Relaxed structures from a DFT study of NiAl (Pm-3m); in compression along [110]

They can include metastable forms, forms that only their symmetry keeps from distorting, and reference structures, such as a clean host or a free molecule. Many lattices were held, and may come from another functional.

The crystal (NiAl), relaxed in r2SCAN with its compressive strain held at 0.8% and its other strains free:
{"group": "Cmmm", "cell": {"a": 4.013, "b": 4.04, "c": 2.878}, "sites": [["Al", "2c", 0, 0.5, 0.5], ["Ni", "2a", 0, 0, 0]]}

The crystal (NiAl), relaxed in r2SCAN with its compressive strain held at 2% and its other strains free:
{"group": "Cmmm", "cell": {"a": 3.964, "b": 4.03, "c": 2.908}, "sites": [["Al", "2c", 0, 0.5, 0.5], ["Ni", "2a", 0, 0, 0]]}

The crystal (NiAl), relaxed in r2SCAN with its compressive strain held at 4% and its other strains free:
{"group": "Cmmm", "cell": {"a": 3.883, "b": 4.009, "c": 2.969}, "sites": [["Al", "2c", 0, 0.5, 0.5], ["Ni", "2a", 0, 0, 0]]}

The crystal (NiAl), relaxed in r2SCAN with its compressive strain held at 6% and its other strains free:
{"group": "Cmmm", "cell": {"a": 3.803, "b": 3.988, "c": 3.034}, "sites": [["Al", "2c", 0, 0.5, 0.5], ["Ni", "2a", 0, 0, 0]]}

The crystal (NiAl), relaxed in r2SCAN with its compressive strain held at 8% and its other strains free:
{"group": "Cmmm", "cell": {"a": 3.722, "b": 3.965, "c": 3.111}, "sites": [["Al", "2c", 0, 0.5, 0.5], ["Ni", "2a", 0, 0, 0]]}

The crystal (NiAl), relaxed in r2SCAN with its compressive strain held at 10% and its other strains free:
{"group": "Cmmm", "cell": {"a": 3.641, "b": 3.947, "c": 3.196}, "sites": [["Al", "2c", 0, 0.5, 0.5], ["Ni", "2a", 0, 0, 0]]}

The crystal (NiAl), relaxed in r2SCAN with its compressive strain held at 14% and its other strains free:
{"group": "Cmmm", "cell": {"a": 3.479, "b": 3.932, "c": 3.372}, "sites": [["Al", "2c", 0, 0.5, 0.5], ["Ni", "2a", 0, 0, 0]]}

The crystal (NiAl), relaxed in r2SCAN with its compressive strain held at 12% and its other strains free:
{"group": "Cmmm", "cell": {"a": 3.56, "b": 3.934, "c": 3.283}, "sites": [["Al", "2c", 0, 0.5, 0.5], ["Ni", "2a", 0, 0, 0]]}

The crystal (NiAl), relaxed in PBEsol with its compressive strain held at 0.8% and its other strains free:
{"group": "Cmmm", "cell": {"a": 4.018, "b": 4.045, "c": 2.882}, "sites": [["Al", "2c", 0, 0.5, 0.5], ["Ni", "2a", 0, 0, 0]]}

The crystal (NiAl), relaxed in PBEsol with its compressive strain held at 2% and its other strains free:
{"group": "Cmmm", "cell": {"a": 3.97, "b": 4.035, "c": 2.912}, "sites": [["Al", "2c", 0, 0.5, 0.5], ["Ni", "2a", 0, 0, 0]]}

The crystal (NiAl), relaxed in PBEsol with its compressive strain held at 4% and its other strains free:
{"group": "Cmmm", "cell": {"a": 3.889, "b": 4.015, "c": 2.971}, "sites": [["Al", "2c", 0, 0.5, 0.5], ["Ni", "2a", 0, 0, 0]]}

The crystal (NiAl), relaxed in PBEsol with its compressive strain held at 6% and its other strains free:
{"group": "Cmmm", "cell": {"a": 3.808, "b": 3.992, "c": 3.04}, "sites": [["Al", "2c", 0, 0.5, 0.5], ["Ni", "2a", 0, 0, 0]]}

The crystal (NiAl), relaxed in PBEsol with its compressive strain held at 8% and its other strains free:
{"group": "Cmmm", "cell": {"a": 3.727, "b": 3.971, "c": 3.115}, "sites": [["Al", "2c", 0, 0.5, 0.5], ["Ni", "2a", 0, 0, 0]]}

The crystal (NiAl), relaxed in PBEsol with its compressive strain held at 10% and its other strains free:
{"group": "Cmmm", "cell": {"a": 3.646, "b": 3.952, "c": 3.199}, "sites": [["Al", "2c", 0, 0.5, 0.5], ["Ni", "2a", 0, 0, 0]]}

The crystal (NiAl), relaxed in PBEsol with its compressive strain held at 12% and its other strains free:
{"group": "Cmmm", "cell": {"a": 3.565, "b": 3.945, "c": 3.281}, "sites": [["Al", "2c", 0, 0.5, 0.5], ["Ni", "2a", 0, 0, 0]]}

The crystal (NiAl), relaxed in PBEsol with its compressive strain held at 14% and its other strains free:
{"group": "Cmmm", "cell": {"a": 3.484, "b": 3.946, "c": 3.365}, "sites": [["Al", "2c", 0, 0.5, 0.5], ["Ni", "2a", 0, 0, 0]]}

The crystal (NiAl), relaxed in PBEsol with its compressive strain held at 16% and its other strains free:
{"group": "Cmmm", "cell": {"a": 3.403, "b": 3.958, "c": 3.452}, "sites": [["Al", "2c", 0, 0.5, 0.5], ["Ni", "2a", 0, 0, 0]]}

The crystal (NiAl), relaxed in PBEsol with its compressive strain held at 12.84% and its other strains free:
{"group": "Cmmm", "cell": {"a": 3.531, "b": 3.945, "c": 3.316}, "sites": [["Al", "2c", 0, 0.5, 0.5], ["Ni", "2a", 0, 0, 0]]}

The crystal (NiAl), relaxed in RPBE with its compressive strain held at 0.8% and its other strains free:
{"group": "Cmmm", "cell": {"a": 4.091, "b": 4.118, "c": 2.935}, "sites": [["Al", "2c", 0, 0.5, 0.5], ["Ni", "2a", 0, 0, 0]]}

The crystal (NiAl), relaxed in RPBE with its compressive strain held at 2% and its other strains free:
{"group": "Cmmm", "cell": {"a": 4.041, "b": 4.107, "c": 2.966}, "sites": [["Al", "2c", 0, 0.5, 0.5], ["Ni", "2a", 0, 0, 0]]}

The crystal (NiAl), relaxed in RPBE with its compressive strain held at 4% and its other strains free:
{"group": "Cmmm", "cell": {"a": 3.959, "b": 4.084, "c": 3.028}, "sites": [["Al", "2c", 0, 0.5, 0.5], ["Ni", "2a", 0, 0, 0]]}

The crystal (NiAl), relaxed in RPBE with its compressive strain held at 6% and its other strains free:
{"group": "Cmmm", "cell": {"a": 3.876, "b": 4.058, "c": 3.1}, "sites": [["Al", "2c", 0, 0.5, 0.5], ["Ni", "2a", 0, 0, 0]]}

The crystal (NiAl), relaxed in RPBE with its compressive strain held at 8% and its other strains free:
{"group": "Cmmm", "cell": {"a": 3.794, "b": 4.038, "c": 3.177}, "sites": [["Al", "2c", 0, 0.5, 0.5], ["Ni", "2a", 0, 0, 0]]}

The crystal (NiAl), relaxed in RPBE with its compressive strain held at 10% and its other strains free:
{"group": "Cmmm", "cell": {"a": 3.711, "b": 4.021, "c": 3.261}, "sites": [["Al", "2c", 0, 0.5, 0.5], ["Ni", "2a", 0, 0, 0]]}

The crystal (NiAl), relaxed in RPBE with its compressive strain held at 12% and its other strains free:
{"group": "Cmmm", "cell": {"a": 3.629, "b": 4.012, "c": 3.346}, "sites": [["Al", "2c", 0, 0.5, 0.5], ["Ni", "2a", 0, 0, 0]]}

The crystal (NiAl), relaxed in RPBE with its compressive strain held at 14% and its other strains free:
{"group": "Cmmm", "cell": {"a": 3.546, "b": 4.013, "c": 3.432}, "sites": [["Al", "2c", 0, 0.5, 0.5], ["Ni", "2a", 0, 0, 0]]}

The crystal (NiAl), relaxed in RPBE with its compressive strain held at 16% and its other strains free:
{"group": "Cmmm", "cell": {"a": 3.464, "b": 4.027, "c": 3.521}, "sites": [["Al", "2c", 0, 0.5, 0.5], ["Ni", "2a", 0, 0, 0]]}

The crystal (NiAl), relaxed in RPBE with its compressive strain held at 12.96% and its other strains free:
{"group": "Cmmm", "cell": {"a": 3.589, "b": 4.011, "c": 3.389}, "sites": [["Al", "2c", 0, 0.5, 0.5], ["Ni", "2a", 0, 0, 0]]}
